Relaxed structures from a DFT study of a regular Zn-O bond near the interface of amorphous SiO2 on amorphous InGaZnO4 (model 2)

They can include metastable forms and reference structures, such as a clean host or a free molecule. Learned potentials proposed many of the starting structures, and made any amorphous part.

A reaction's end (FGa20HIn20O150Si35Zn20), relaxed in r2SCAN:
247
Lattice="11 0 0 0 11 0 0 0 26.7144" pbc="T T T"
In 8.394 5.785 0.09
In 10.996 9.03 0.073
Zn 9.027 1.156 0.237
O 6.989 1.448 0.158
O 3.528 9.052 0.16
O 7.249 3.95 0.535
Zn 10.723 3.517 0.615
O 6.702 6.908 0.743
O 6.801 9.487 0.909
Zn 5.902 0.178 1
O 9.745 10.543 0.995
Ga 2.545 10.52 1.109
Zn 2.664 7.562 1.245
O 9.731 7.808 1.301
Zn 2.353 2.546 1.722
O 3.954 6.234 1.688
O 4.229 0.05 1.798
O 9.539 2.409 1.793
O 1.44 9.175 1.816
O 1.017 4.072 2.016
O 9.072 5.326 2.095
O 1.623 0.846 2.161
In 8.488 9.227 2.27
Zn 10.563 0.723 2.448
Zn 10.699 6.552 2.358
In 7.888 3.433 2.584
In 5.714 6.655 2.591
O 1.481 6.829 2.941
O 3.529 3.321 2.964
In 2.829 5.237 3.184
O 6.596 1.992 3.354
O 7.462 7.636 3.455
Ga 4.557 10.255 3.463
O 8.93 10.816 3.539
O 6.744 5.061 3.638
Ga 1.622 8.584 3.639
O 3.529 8.747 3.704
In 0.05 3.602 3.79
Ga 8.482 5.98 3.836
O 6.358 10.183 3.754
Zn 4.811 2.387 4.015
Zn 1.911 0.826 4.264
O 0.154 1.633 4.251
Ga 7.352 0.663 4.429
O 9.137 4.066 4.402
O 4.429 6.249 4.413
O 10.057 6.735 4.426
O 3.852 0.62 4.488
O 0.909 10.009 4.615
Zn 10.077 0.088 5.148
O 1.532 4.635 5.073
Zn 6.875 8.676 5.11
Ga 5.721 5.134 5.324
Ga 3.71 7.708 5.451
O 1.785 7.772 5.541
O 8.623 1.34 5.647
O 4.559 3.635 5.593
O 5.022 9.005 5.962
Ga 2.755 3.611 6.125
In 0.239 6.325 6.114
O 6.642 6.725 6.116
O 8.298 9.566 6.093
O 6.166 0.958 6.222
O 2.353 1.793 6.275
In 9.025 3.24 6.409
O 7.033 4.218 6.399
In 4.293 0.068 6.505
Ga 1.079 9.472 6.458
O 10.972 10.961 6.927
O 3.968 6.663 7.024
O 9.544 5.299 7.121
Zn 6.136 2.682 7.249
Zn 7.849 0.383 7.283
Ga 7.726 5.786 7.314
O 2.681 9.877 7.254
Ga 0.879 1.474 7.404
O 10.877 3.01 7.413
O 10.856 8.307 7.429
Zn 5.562 7.735 7.481
Ga 9.039 8.832 7.568
O 2.793 4.105 7.888
O 8.026 2.265 8.124
O 1.055 6.086 8.173
O 8.196 7.393 8.348
Ga 2.959 5.942 8.353
O 4.416 0.607 8.577
Zn 10.986 4.497 8.662
O 8.357 10.117 8.776
Zn 3.328 2.491 8.85
O 5.389 3.058 8.985
O 5.406 8.714 9.05
O 1.659 1.419 9.075
O 7.177 5.237 9.058
Ga 0.647 7.803 9.21
In 3.536 9.7 9.159
O 2.561 7.736 9.537
Ga 8.585 2.688 9.803
O 4.149 5.738 9.805
Ga 8.703 6.164 9.804
Ga 5.64 4.636 9.905
O 0.48 9.561 10.007
Zn 9.815 10.567 10.013
O 9.476 4.372 10.145
O 9.947 1.499 10.152
O 10.323 7.048 10.232
In 7.029 8.946 10.28
In 5.276 1.34 10.407
Ga 0.68 1.982 10.498
O 3.676 2.623 10.833
O 1.027 3.8 10.826
O 3.481 10.569 11.047
O 7.34 2.144 11.092
Ga 3.691 7.071 11.115
O 7.87 7.117 11.163
O 6.082 10.617 11.289
O 8.716 9.732 11.515
Ga 2.725 3.896 11.645
O 5.898 4.726 11.737
In 1.555 10.095 11.705
Zn 10.56 4.659 11.905
O 5.288 7.854 11.861
O 0.898 1.081 12.073
O 2.974 5.668 12.23
In 9.646 7.937 12.234
O 2.691 8.242 12.267
In 7.609 0.38 12.442
Zn 6.933 3.383 12.659
In 6.681 6.404 12.748
In 4.386 9.636 12.75
O 10.76 6.285 12.853
Zn 1.461 7.001 13.114
O 0.282 9.057 13.247
O 2.583 3.396 13.418
O 6.183 1.842 13.483
O 8.084 4.735 13.512
O 10.355 3.483 13.628
O 8.985 0.752 13.83
O 8.143 7.58 13.814
O 2.434 10.462 13.774
In 0.937 2.074 13.862
In 3.491 5.037 14.241
O 5.648 10.465 14.151
O 5.281 6.182 14.386
Si 1.118 9.829 14.44
Si 9.176 4.122 14.578
Si 5.641 0.974 14.75
O 0.153 0.035 14.966
O 2.137 6.434 15.1
Si 9.515 10.993 15.122
O 4.183 1.474 15.248
Si 8.121 8.126 15.336
O 8.907 9.522 15.307
O 8.309 3.054 15.442
O 3.992 8.198 15.534
O 1.659 2.321 15.698
O 9.824 5.081 15.743
Si 5.273 7.208 15.675
O 1.397 8.864 15.698
O 6.551 8.15 15.766
O 6.638 1.133 16.033
Si 2.502 7.748 16.024
Si 3.173 2.36 16.127
O 3.898 3.934 16.118
H 1.305 5.313 16.235
O 9.222 0.807 16.479
Si 8.008 1.867 16.491
O 8.8 7.269 16.503
O 5.046 6.199 16.923
F 1.366 4.761 16.991
Si 9.348 5.877 17.086
Si 4.639 4.708 17.403
O 2.548 7.548 17.607
O 3.177 1.958 17.679
O 5.924 3.866 17.81
O 8.207 5.072 17.896
O 7.988 2.419 18.008
O 10.462 6.271 18.184
O 0.76 0.78 18.421
Si 7.388 3.826 18.506
O 3.672 4.789 18.664
Si 2.031 1.772 18.797
Si 2.578 7.923 19.182
O 1.404 3.17 19.29
O 9.873 9.786 19.287
O 2.991 9.457 19.457
Si 10.865 0.063 19.583
Si 10.842 6.572 19.731
O 1.138 7.529 19.77
O 2.91 1.077 19.974
O 3.665 7.041 19.964
O 7.336 3.868 20.114
Si 3.804 5.452 20.142
O 9.938 1.152 20.372
O 0.113 5.152 20.485
O 9.712 7.451 20.508
Si 2.568 10.604 20.533
Si 9.303 9.011 20.643
O 0.971 10.515 20.648
Si 1.255 4.007 20.662
O 5.25 5.26 20.764
O 2.644 4.771 21.027
O 7.709 9.073 20.993
Si 6.488 4.448 21.373
Si 9.401 0.617 21.816
O 0.988 2.901 21.812
O 7.778 0.562 21.92
O 9.832 10.007 21.869
O 3.206 10.473 21.983
O 7.364 5.457 22.248
Si 7.251 10.035 22.249
O 5.869 3.242 22.25
O 5.661 9.889 22.344
O 10.039 1.549 22.964
Si 4.402 10.616 23.034
Si 0.468 2.288 23.202
O 4.864 1.114 23.4
O 9.633 4.999 23.411
O 8.799 7.411 23.372
Si 8.264 5.878 23.521
Si 5.308 2.64 23.621
O 7.853 9.75 23.737
O 1.388 1.228 24.036
O 3.958 3.383 24.19
O 0.485 3.494 24.263
O 0.946 6.022 24.29
Si 8.873 8.667 24.395
O 3.883 9.924 24.388
Si 10.785 4.911 24.515
O 6.465 2.825 24.754
O 3.224 7.356 24.817
O 10.316 9.158 24.848
O 7.555 5.628 24.922
Si 2.061 6.385 25.405
Si 4.003 8.668 25.385
O 5.587 8.337 25.455
Si 1.213 1.272 25.664
Si 3.468 3.533 25.724
O 8.164 8.176 25.802
O 2.756 4.968 25.927
O 10.235 4.927 26.063
O 10.793 1.833 26.207
O 2.388 2.368 26.26
O 1.542 10.812 26.267
Si 6.375 2.909 26.375
O 1.304 7.156 26.607
Si 6.739 8.257 26.554
O 4.769 3.183 26.673

A reaction's end (FGa20HIn20O150Si35Zn20), relaxed in r2SCAN:
247
Lattice="11 0 0 0 11 0 0 0 26.7144" pbc="T T T"
In 10.954 9.024 0.009
In 8.43 5.864 0.123
O 3.487 9.036 0.125
Zn 9.003 1.166 0.231
O 6.981 1.53 0.151
Zn 10.707 3.526 0.605
O 7.202 4.047 0.622
O 6.704 6.966 0.736
O 6.761 9.542 0.869
Zn 5.876 0.248 0.958
O 9.713 10.529 0.961
Ga 2.51 10.497 1.072
Zn 2.637 7.542 1.214
O 9.68 7.77 1.224
O 3.933 6.21 1.643
O 4.202 0.043 1.75
Zn 2.347 2.51 1.702
O 9.531 2.409 1.797
O 1.398 9.154 1.778
O 1.022 4.043 1.996
O 1.599 0.819 2.136
O 9.096 5.322 2.111
In 8.441 9.214 2.225
Zn 10.544 0.695 2.424
Zn 10.675 6.572 2.351
In 7.878 3.425 2.602
In 5.699 6.616 2.552
O 3.526 3.294 2.934
O 1.464 6.811 2.907
In 2.808 5.206 3.138
O 6.577 1.964 3.327
O 7.447 7.62 3.426
Ga 4.541 10.238 3.407
O 8.911 10.786 3.507
O 6.739 5.049 3.631
Ga 1.605 8.566 3.603
O 3.511 8.729 3.659
O 6.336 10.155 3.729
In 0.027 3.57 3.752
Ga 8.471 5.975 3.836
Zn 4.795 2.359 3.998
Zn 1.895 0.798 4.243
O 0.138 1.604 4.23
Ga 7.332 0.633 4.402
O 9.132 4.053 4.401
O 4.414 6.22 4.36
O 10.038 6.746 4.422
O 3.838 0.587 4.457
O 0.892 9.982 4.584
O 1.511 4.601 5.045
Zn 10.057 0.054 5.115
Zn 6.852 8.645 5.082
Ga 5.693 5.111 5.307
Ga 3.691 7.672 5.401
O 1.769 7.74 5.505
O 8.608 1.313 5.612
O 4.536 3.608 5.568
O 5.002 8.958 5.934
Ga 2.732 3.576 6.098
In 0.221 6.28 6.092
O 6.625 6.689 6.095
O 8.278 9.53 6.068
O 6.153 0.915 6.191
O 2.334 1.756 6.247
In 9.018 3.207 6.395
O 7.012 4.177 6.373
Ga 1.058 9.428 6.422
In 4.287 0.007 6.467
O 10.944 10.911 6.895
O 3.957 6.593 6.95
O 9.525 5.261 7.103
Zn 7.845 0.333 7.247
Zn 6.133 2.636 7.217
O 2.658 9.842 7.22
Ga 7.708 5.742 7.288
Ga 0.859 1.42 7.37
O 10.862 2.957 7.408
O 10.837 8.258 7.397
Zn 5.523 7.686 7.462
Ga 9.015 8.776 7.537
O 2.782 4.045 7.871
O 8.023 2.203 8.094
O 1.045 6.021 8.133
Ga 2.958 5.896 8.299
O 8.159 7.353 8.329
O 4.404 0.552 8.542
Zn 0.02 4.422 8.675
O 8.339 10.062 8.749
Zn 3.325 2.4 8.782
O 1.645 1.325 9.037
O 5.405 2.993 8.963
O 7.191 5.165 9.033
O 5.363 8.671 9.03
In 3.484 9.667 9.136
Ga 0.637 7.746 9.165
O 2.554 7.665 9.453
O 4.226 5.732 9.694
Ga 8.585 2.619 9.771
Ga 8.7 6.103 9.772
Ga 5.654 4.573 9.878
O 0.493 9.503 9.979
Zn 9.809 10.475 9.976
O 9.926 1.408 10.148
O 9.46 4.3 10.124
O 10.302 7.01 10.179
In 7.007 8.879 10.244
In 5.287 1.275 10.367
Ga 0.668 1.858 10.47
O 3.66 2.523 10.754
O 0.978 3.693 10.758
Ga 3.714 7.004 11.023
O 3.446 10.503 11.039
O 7.345 2.087 11.072
O 7.846 7.04 11.136
O 6.077 10.559 11.27
Ga 2.683 3.78 11.543
O 8.7 9.658 11.481
O 5.875 4.655 11.73
In 1.527 9.994 11.724
O 5.28 7.791 11.835
Zn 10.496 4.529 11.879
O 0.891 0.99 12.07
O 2.988 5.549 12.066
In 9.602 7.862 12.216
O 2.67 8.137 12.161
In 7.628 0.321 12.406
Zn 6.943 3.319 12.639
In 6.661 6.343 12.735
In 4.363 9.558 12.716
O 10.683 6.18 12.765
Zn 1.414 6.861 12.861
O 0.255 8.934 13.236
O 2.595 3.254 13.31
O 6.206 1.765 13.46
O 8.058 4.667 13.539
O 10.324 3.399 13.62
O 9.006 0.615 13.819
In 0.914 1.996 13.85
O 8.095 7.523 13.799
O 2.422 10.269 13.81
In 3.576 4.88 14.057
O 5.573 10.405 14.145
O 5.22 6.136 14.364
Si 1.099 9.635 14.472
Si 9.166 4.054 14.592
F 1.984 6.052 14.592
Si 5.617 0.916 14.722
O 0.159 10.879 14.995
Si 9.513 10.87 15.131
O 4.159 1.478 15.178
Si 8.024 8.049 15.327
O 8.871 9.412 15.347
O 8.317 2.974 15.458
O 1.63 2.403 15.669
Si 5.186 7.127 15.689
O 3.823 7.986 15.651
O 6.434 8.126 15.685
O 1.304 8.621 15.708
O 9.831 5.012 15.758
O 6.611 1.064 16.011
Si 3.159 2.361 16.071
O 3.865 3.935 16.076
O 9.204 0.713 16.466
Si 7.991 1.775 16.489
H 1.551 5.909 16.512
O 8.614 7.129 16.499
Si 2.476 7.931 16.577
O 5.142 6.122 16.951
Si 9.316 5.812 17.09
O 2.114 6.435 17.087
Si 4.67 4.639 17.372
O 3.177 1.934 17.609
O 5.959 3.767 17.717
O 7.971 2.302 18.017
O 8.272 4.943 17.958
O 2.761 8.721 17.955
O 10.457 6.297 18.135
O 0.79 0.774 18.433
Si 7.379 3.719 18.505
O 3.743 4.651 18.665
Si 2.075 1.755 18.766
O 1.435 3.162 19.253
O 9.996 9.805 19.326
Si 2.656 8.154 19.476
Si 10.895 0.142 19.635
Si 10.869 6.613 19.683
O 1.182 7.552 19.741
O 3.718 6.998 19.791
O 3.013 1.059 19.882
O 7.257 3.79 20.11
Si 3.811 5.427 20.087
O 9.863 1.199 20.328
O 0.11 5.169 20.408
O 3.075 9.379 20.423
O 9.735 7.486 20.476
Si 1.248 4.023 20.616
Si 9.314 9.045 20.637
O 5.215 5.23 20.808
O 0.98 10.817 20.819
O 7.7 9.122 20.933
Si 2.589 10.848 20.855
O 2.616 4.816 20.977
Si 6.45 4.391 21.387
Si 9.349 0.666 21.783
O 0.968 2.928 21.779
O 7.73 0.605 21.874
O 9.801 10.059 21.864
Si 7.186 10.081 22.178
O 3.231 0.221 22.264
O 5.856 3.167 22.272
O 7.325 5.391 22.278
O 5.577 10.012 22.256
O 9.983 1.613 22.921
Si 0.429 2.314 23.169
Si 4.474 10.776 23.165
O 8.733 7.433 23.317
O 9.608 5.025 23.402
Si 8.233 5.891 23.523
Si 5.401 2.669 23.723
O 7.772 9.762 23.665
O 5.198 1.072 23.805
O 1.307 1.233 24.018
O 3.969 3.328 24.191
O 0.46 3.51 24.239
O 0.921 6.031 24.258
Si 8.813 8.699 24.332
O 3.847 9.882 24.339
Si 10.76 4.924 24.502
O 6.535 3.077 24.813
O 3.209 7.33 24.787
O 10.268 9.178 24.778
O 7.579 5.703 24.958
Si 2.039 6.371 25.374
O 5.557 8.33 25.428
Si 3.975 8.647 25.355
Si 1.169 1.271 25.642
Si 3.448 3.514 25.711
O 8.127 8.258 25.762
O 2.723 4.946 25.886
O 10.227 4.935 26.055
O 10.761 1.844 26.203
O 2.369 2.345 26.238
O 1.496 10.803 26.234
Si 6.371 3.013 26.424
Si 6.711 8.3 26.525
O 1.279 7.151 26.569
O 4.743 3.197 26.683

A reaction's end (FGa20HIn20O150Si35Zn20), relaxed in HSE06:
247
Lattice="11 0 0 0 11 0 0 0 26.7144" pbc="T T T"
In 8.336 5.689 0.045
O 6.949 1.403 0.13
In 0 9.041 0.081
O 3.538 9.069 0.133
Zn 9.009 1.146 0.205
O 7.223 3.895 0.528
Zn 10.701 3.514 0.619
O 6.716 6.868 0.733
Zn 5.875 0.098 0.937
O 6.819 9.439 0.911
O 9.747 10.555 0.983
Ga 2.546 10.54 1.104
Zn 2.686 7.583 1.231
O 9.786 7.864 1.356
O 9.493 2.396 1.748
Zn 2.331 2.585 1.726
O 3.979 6.268 1.711
O 4.23 0.033 1.8
O 1.468 9.187 1.809
O 0.975 4.084 2.03
O 9.047 5.332 2.054
O 1.633 0.869 2.153
Zn 10.723 6.533 2.33
In 8.513 9.238 2.269
Zn 10.556 0.756 2.425
In 7.896 3.429 2.59
In 5.742 6.661 2.593
O 1.503 6.842 2.939
O 3.503 3.355 2.978
In 2.86 5.278 3.201
O 6.599 2.028 3.389
O 7.47 7.646 3.45
Ga 4.554 10.277 3.478
O 8.923 10.823 3.533
O 6.758 5.077 3.64
Ga 1.635 8.597 3.633
O 3.531 8.771 3.727
In 0.084 3.63 3.836
Ga 8.496 5.987 3.799
O 6.349 10.2 3.772
Zn 4.798 2.411 4.019
O 0.151 1.653 4.223
Zn 1.906 0.832 4.259
Ga 7.354 0.672 4.419
O 9.149 4.057 4.373
O 4.444 6.274 4.42
O 10.077 6.697 4.404
O 3.853 0.635 4.507
O 0.917 10.016 4.611
Zn 10.083 0.112 5.137
O 1.542 4.663 5.086
Zn 6.878 8.689 5.112
Ga 5.736 5.152 5.323
Ga 3.712 7.727 5.458
O 1.784 7.792 5.541
O 8.613 1.343 5.643
O 4.562 3.672 5.589
O 5.025 9.018 5.975
Ga 2.768 3.641 6.136
In 0.246 6.358 6.104
O 6.635 6.725 6.133
O 8.301 9.569 6.102
O 6.16 0.968 6.25
O 2.342 1.835 6.27
In 9.008 3.244 6.383
O 7.044 4.226 6.399
In 4.305 0.071 6.519
Ga 1.091 9.496 6.457
O 10.994 10.987 6.91
O 3.945 6.695 7.036
O 9.544 5.312 7.085
Zn 7.849 0.386 7.28
Zn 6.15 2.695 7.264
Ga 7.733 5.793 7.314
O 2.691 9.893 7.265
Ga 0.877 1.508 7.397
O 10.852 3.023 7.378
O 10.864 8.335 7.431
Zn 5.55 7.741 7.491
Ga 9.044 8.838 7.571
O 2.804 4.133 7.894
O 8.037 2.276 8.126
O 1.04 6.103 8.162
O 8.214 7.392 8.336
Ga 2.945 5.968 8.364
O 4.403 0.617 8.592
Zn 10.916 4.536 8.595
O 8.361 10.115 8.78
Zn 3.316 2.519 8.873
O 5.393 3.077 8.997
O 1.635 1.473 9.075
O 7.167 5.265 9.057
O 5.413 8.729 9.06
Ga 0.635 7.819 9.216
In 3.544 9.7 9.166
O 2.545 7.74 9.543
Ga 8.589 2.696 9.805
O 4.144 5.759 9.813
Ga 8.686 6.19 9.812
Ga 5.636 4.66 9.908
O 0.471 9.572 10.023
Zn 9.806 10.575 10.028
O 9.473 4.39 10.127
O 9.943 1.509 10.175
O 10.302 7.077 10.232
In 7.026 8.979 10.282
In 5.288 1.362 10.391
Ga 0.672 1.985 10.524
O 3.698 2.635 10.85
O 1.027 3.779 10.904
O 7.344 2.154 11.094
Ga 3.673 7.065 11.136
O 3.46 10.534 11.054
O 7.848 7.145 11.165
O 6.078 10.646 11.271
O 8.695 9.74 11.523
Ga 2.727 3.877 11.685
O 5.917 4.748 11.734
In 1.542 10.086 11.717
Zn 10.552 4.659 11.917
O 5.258 7.856 11.887
O 0.905 1.077 12.093
In 9.624 7.947 12.241
O 2.979 5.653 12.253
O 2.665 8.228 12.274
In 7.591 0.39 12.442
Zn 6.92 3.389 12.665
O 10.736 6.299 12.838
In 6.665 6.42 12.751
In 4.357 9.628 12.753
Zn 1.441 6.993 13.131
O 0.266 9.055 13.25
O 6.187 1.837 13.49
O 2.6 3.394 13.457
O 8.073 4.717 13.543
O 10.345 3.467 13.644
O 8.126 7.575 13.822
O 2.42 10.442 13.777
O 8.942 0.69 13.857
In 0.94 2.084 13.872
O 5.618 10.466 14.132
In 3.49 5.044 14.261
O 5.276 6.181 14.396
Si 1.102 9.822 14.443
Si 9.166 4.098 14.595
Si 5.635 0.964 14.746
O 0.137 0.022 14.971
O 2.135 6.431 15.111
Si 9.503 10.953 15.143
O 4.188 1.477 15.251
O 8.936 9.469 15.344
Si 8.109 8.099 15.35
O 8.32 3.019 15.462
O 3.987 8.192 15.538
O 1.665 2.289 15.704
Si 5.267 7.206 15.683
O 1.389 8.854 15.695
O 9.815 5.057 15.754
O 6.538 8.154 15.769
O 6.631 1.102 16.028
Si 2.499 7.749 16.026
Si 3.176 2.353 16.131
O 3.89 3.931 16.128
H 1.329 5.332 16.241
O 9.203 0.763 16.497
Si 7.998 1.829 16.497
O 8.745 7.212 16.515
O 5.041 6.194 16.924
F 1.345 4.753 16.972
Si 9.344 5.846 17.098
Si 4.646 4.701 17.403
O 2.547 7.547 17.604
O 3.186 1.951 17.681
O 5.939 3.865 17.783
O 8.242 5.018 17.93
O 7.96 2.374 18.015
O 10.459 6.278 18.178
O 0.776 0.777 18.428
Si 7.385 3.789 18.507
O 3.698 4.78 18.675
Si 2.047 1.764 18.802
Si 2.582 7.918 19.176
O 1.425 3.161 19.299
O 9.89 9.786 19.282
O 2.996 9.45 19.444
Si 10.88 0.059 19.584
Si 10.848 6.569 19.722
O 1.146 7.521 19.762
O 2.927 1.063 19.973
O 3.671 7.04 19.956
O 7.303 3.831 20.109
Si 3.812 5.455 20.145
O 9.95 1.145 20.366
O 0.122 5.149 20.468
O 9.728 7.454 20.502
Si 2.581 10.591 20.524
Si 9.319 9.012 20.632
O 0.985 10.511 20.646
Si 1.265 4.01 20.659
O 5.252 5.272 20.78
O 2.647 4.779 21.024
O 7.729 9.073 20.981
Si 6.485 4.441 21.366
Si 9.416 0.613 21.808
O 0.994 2.914 21.814
O 7.798 0.554 21.921
O 9.845 10.006 21.858
O 3.225 10.439 21.966
O 7.389 5.446 22.211
Si 7.278 10.026 22.242
O 5.864 3.25 22.254
O 5.689 9.889 22.328
O 10.05 1.55 22.951
Si 4.422 10.603 23.01
Si 0.471 2.296 23.197
O 4.854 1.11 23.364
O 9.639 4.997 23.406
O 8.804 7.397 23.367
Si 8.267 5.867 23.495
Si 5.295 2.63 23.608
O 7.873 9.732 23.73
O 1.388 1.239 24.033
O 3.947 3.369 24.179
O 0.48 3.497 24.259
O 0.945 6.019 24.296
Si 8.882 8.644 24.394
O 3.925 9.912 24.369
Si 10.783 4.912 24.513
O 6.444 2.797 24.747
O 3.227 7.36 24.798
O 7.531 5.603 24.877
O 10.318 9.134 24.861
Si 2.069 6.391 25.395
Si 4.018 8.661 25.37
O 5.595 8.309 25.465
Si 1.208 1.288 25.657
Si 3.461 3.535 25.707
O 8.174 8.14 25.794
O 2.777 4.98 25.909
O 10.215 4.924 26.051
O 10.787 1.839 26.192
O 2.37 2.393 26.253
O 1.548 10.834 26.263
Si 6.345 2.863 26.365
O 1.325 7.16 26.6
Si 6.756 8.216 26.55
O 4.749 3.166 26.659

A reaction's end (FGa20HIn20O150Si35Zn20), relaxed in HSE06:
247
Lattice="11 0 0 0 11 0 0 0 26.7144" pbc="T T T"
In 10.957 9.037 0.012
O 6.947 1.492 0.128
In 8.38 5.775 0.084
O 3.496 9.05 0.1
Zn 8.994 1.163 0.198
Zn 10.696 3.524 0.609
O 7.187 3.999 0.616
O 6.723 6.928 0.73
Zn 5.857 0.173 0.898
O 6.781 9.496 0.867
O 9.72 10.545 0.947
Ga 2.513 10.514 1.066
Zn 2.655 7.56 1.2
O 9.723 7.824 1.262
Zn 2.336 2.542 1.705
O 3.957 6.242 1.666
O 4.207 0.025 1.751
O 9.492 2.401 1.751
O 1.424 9.165 1.772
O 0.994 4.052 2.01
O 1.614 0.838 2.128
O 9.08 5.334 2.072
In 8.47 9.224 2.218
Zn 10.695 6.566 2.322
Zn 10.542 0.729 2.4
In 7.891 3.423 2.606
In 5.723 6.625 2.557
O 3.507 3.325 2.949
O 1.484 6.823 2.905
In 2.834 5.241 3.149
O 6.586 2 3.364
O 7.453 7.632 3.419
Ga 4.539 10.257 3.422
O 8.907 10.79 3.498
O 6.755 5.065 3.628
Ga 1.623 8.58 3.597
O 3.518 8.749 3.679
O 6.329 10.174 3.743
In 0.066 3.596 3.795
Ga 8.483 5.987 3.799
Zn 4.787 2.379 4.003
Zn 1.893 0.805 4.242
O 0.136 1.622 4.2
Ga 7.338 0.641 4.39
O 9.149 4.047 4.37
O 4.43 6.24 4.367
O 10.054 6.719 4.401
O 3.841 0.6 4.478
O 0.904 9.989 4.581
Zn 10.066 0.073 5.102
O 1.524 4.63 5.054
Zn 6.858 8.659 5.082
Ga 5.712 5.126 5.303
Ga 3.697 7.687 5.409
O 1.774 7.761 5.503
O 8.602 1.313 5.606
O 4.544 3.642 5.566
O 5.009 8.968 5.945
Ga 2.747 3.606 6.106
In 0.234 6.317 6.076
O 6.62 6.687 6.107
O 8.283 9.535 6.075
O 6.149 0.923 6.217
O 2.321 1.799 6.238
In 9 3.207 6.363
O 7.028 4.184 6.369
Ga 1.075 9.454 6.423
In 4.304 0.007 6.483
O 10.969 10.938 6.877
O 3.936 6.626 6.966
O 9.53 5.271 7.066
Zn 7.846 0.338 7.243
Zn 6.145 2.65 7.228
O 2.673 9.857 7.234
Ga 7.718 5.749 7.285
Ga 0.858 1.455 7.364
O 10.837 2.971 7.364
O 10.848 8.288 7.396
Zn 5.516 7.69 7.469
Ga 9.024 8.785 7.537
O 2.797 4.073 7.874
O 8.033 2.216 8.095
O 1.031 6.041 8.117
Ga 2.943 5.919 8.311
O 8.178 7.352 8.31
O 4.395 0.561 8.559
Zn 10.916 4.479 8.581
Zn 3.312 2.428 8.806
O 8.344 10.061 8.751
O 1.622 1.383 9.037
O 5.411 3.015 8.972
O 7.179 5.199 9.028
O 5.375 8.684 9.038
In 3.5 9.664 9.146
Ga 0.625 7.764 9.17
O 2.537 7.67 9.463
O 4.207 5.745 9.713
Ga 8.589 2.626 9.772
Ga 8.678 6.136 9.78
Ga 5.647 4.6 9.878
O 0.478 9.512 9.996
Zn 9.8 10.489 9.993
O 9.457 4.32 10.098
O 9.926 1.422 10.161
O 10.28 7.037 10.174
In 7.008 8.921 10.241
In 5.306 1.303 10.349
Ga 0.663 1.867 10.495
O 3.685 2.534 10.77
O 0.984 3.669 10.857
O 3.421 10.462 11.049
O 7.352 2.096 11.077
Ga 3.686 6.995 11.054
O 7.817 7.077 11.134
O 6.073 10.59 11.249
O 8.68 9.671 11.49
Ga 2.695 3.761 11.589
O 5.904 4.678 11.721
In 1.509 9.982 11.735
Zn 10.492 4.532 11.884
O 5.238 7.792 11.87
O 0.891 0.98 12.088
O 2.994 5.532 12.103
In 9.574 7.877 12.221
O 2.632 8.12 12.174
In 7.602 0.33 12.415
Zn 6.933 3.326 12.649
O 10.646 6.197 12.745
In 6.637 6.363 12.735
In 4.326 9.55 12.728
Zn 1.38 6.859 12.896
O 0.236 8.927 13.245
O 2.632 3.239 13.353
O 6.204 1.764 13.47
O 10.319 3.384 13.632
O 8.052 4.65 13.571
O 8.956 0.554 13.849
In 0.925 2.012 13.848
O 8.069 7.522 13.803
O 2.401 10.251 13.814
In 3.558 4.89 14.094
O 5.547 10.409 14.126
O 5.213 6.123 14.38
Si 1.078 9.628 14.478
Si 9.162 4.028 14.607
F 1.935 6.013 14.611
Si 5.609 0.909 14.721
O 0.135 10.859 15.007
O 4.161 1.472 15.192
Si 9.495 10.83 15.154
Si 8.01 8.022 15.34
O 8.883 9.363 15.385
O 8.331 2.939 15.475
O 1.63 2.37 15.674
Si 5.181 7.116 15.699
O 3.816 7.968 15.651
O 6.423 8.118 15.698
O 1.303 8.611 15.707
O 9.833 4.981 15.771
O 6.603 1.04 16.008
Si 3.156 2.349 16.078
O 3.852 3.926 16.093
O 9.181 0.669 16.488
Si 7.981 1.742 16.496
H 1.541 5.916 16.518
O 8.577 7.071 16.495
Si 2.473 7.928 16.577
O 5.129 6.113 16.959
Si 9.312 5.781 17.096
O 2.109 6.436 17.088
Si 4.669 4.628 17.378
O 3.176 1.925 17.616
O 5.967 3.764 17.692
O 7.946 2.268 18.023
O 8.294 4.901 17.976
O 2.765 8.718 17.951
O 10.447 6.294 18.128
O 0.793 0.774 18.438
Si 7.373 3.693 18.5
O 3.766 4.638 18.684
Si 2.078 1.748 18.773
O 1.447 3.156 19.262
O 9.999 9.806 19.317
Si 2.657 8.145 19.466
Si 10.899 0.137 19.633
Si 10.871 6.61 19.671
O 1.185 7.543 19.724
O 3.717 6.992 19.785
O 3.014 1.046 19.884
O 7.224 3.775 20.099
Si 3.814 5.428 20.097
O 9.87 1.192 20.325
O 0.115 5.168 20.393
O 3.074 9.366 20.414
O 9.745 7.489 20.464
Si 1.25 4.025 20.613
Si 9.322 9.044 20.623
O 5.208 5.244 20.835
O 0.984 10.804 20.81
Si 2.59 10.831 20.847
O 7.712 9.12 20.92
O 2.614 4.821 20.978
Si 6.447 4.393 21.381
Si 9.36 0.659 21.777
O 0.964 2.941 21.78
O 7.745 0.596 21.874
O 9.807 10.053 21.852
O 7.35 5.39 22.242
O 5.598 10.011 22.238
Si 7.205 10.072 22.169
O 3.232 0.19 22.257
O 5.863 3.177 22.275
O 9.993 1.606 22.912
Si 4.49 10.765 23.144
Si 0.429 2.319 23.165
O 8.744 7.423 23.31
O 9.614 5.024 23.396
Si 8.238 5.885 23.498
Si 5.399 2.666 23.713
O 7.784 9.743 23.656
O 5.194 1.072 23.775
O 1.312 1.246 24.012
O 3.971 3.326 24.181
O 0.453 3.512 24.234
O 0.922 6.027 24.259
Si 8.822 8.682 24.328
O 3.893 9.869 24.325
Si 10.759 4.925 24.498
O 6.525 3.056 24.812
O 3.211 7.334 24.767
O 10.267 9.165 24.788
O 7.561 5.684 24.918
Si 3.99 8.638 25.343
Si 2.046 6.377 25.362
O 5.564 8.296 25.442
Si 1.172 1.287 25.634
Si 3.448 3.519 25.696
O 8.136 8.224 25.75
O 2.743 4.959 25.87
O 10.214 4.934 26.044
O 10.765 1.852 26.19
O 2.361 2.368 26.227
O 1.506 10.825 26.229
Si 6.349 2.974 26.418
Si 6.729 8.259 26.521
O 1.297 7.156 26.559
O 4.731 3.188 26.672
